Relaxed crystal structures

Be2P2Se6 (R-3), relaxed in r2SCAN+rVV10:
{"group": "R-3", "cell": {"a": 6.063, "c": 19.653}, "sites": [["Be", "6c", 0, 0, 0.1681], ["P", "6c", 0, 0, 0.4447], ["Se", "18f", -0.0208, 0.3123, 0.2462]]}

Mg2P2Se6 (P-31m), relaxed in r2SCAN+rVV10:
{"group": "P-31m", "cell": {"a": 6.388, "c": 6.812}, "sites": [["Mg", "2c", "1/3", "2/3", 0], ["P", "2e", 0, 0, 0.1631], ["Se", "6k", 0.3304, 0, 0.2516]]}
